Relaxed structures from a DFT study of the gas-phase addition MoO2Br2 + SiH4 → MoH(O)(SiH3O)Br2

They can include metastable forms and fragments. Learned potentials proposed many of the starting structures.

A free molecule (2 Br, 4 H, 1 Mo, 2 O and 1 Si atoms, singlet), relaxed in ωB97X-D3(BJ):
10
pbc="F F F"
Mo -0.738 0.687 1.009
Br 0.632 2.417 -0.035
Br -0.557 -1.1 2.623
H 0.464 1.125 2.069
O -2.107 1.494 1.428
O -0.748 -0.333 -0.531
Si 0.508 -0.945 -1.454
H 0.109 -2.302 -1.89
H 0.707 -0.04 -2.606
H 1.728 -1.004 -0.612
